Relaxed crystal structures

Pr4Ni3C5 (C2/m), relaxed in r2SCAN:
{"group": "C2/m", "cell": {"a": 11.704, "b": 3.81, "c": 9.476, "beta": 111.57}, "sites": [["Pr", "4i", 0.1044, 0, 0.4054], ["Pr", "4i", 0.2586, 0, 0.8352], ["Ni", "2a", 0, 0, 0], ["Ni", "4i", 0.4536, 0, 0.1633], ["C", "2b", 0, 0.5, 0], ["C", "4i", 0.3086, 0, 0.3794], ["C", "4i", 0.3964, 0, 0.3201]]}

Nd2RuC4 (Ibam), relaxed in r2SCAN:
{"group": "Ibam", "cell": {"a": 7.829, "b": 9.937, "c": 5.405}, "sites": [["Nd", "8j", 0.1506, 0.3501, 0], ["Ru", "4a", 0, 0, 0.25], ["C", "8j", 0.1673, 0.6239, 0], ["C", "8j", 0.1712, 0.0746, 0]]}
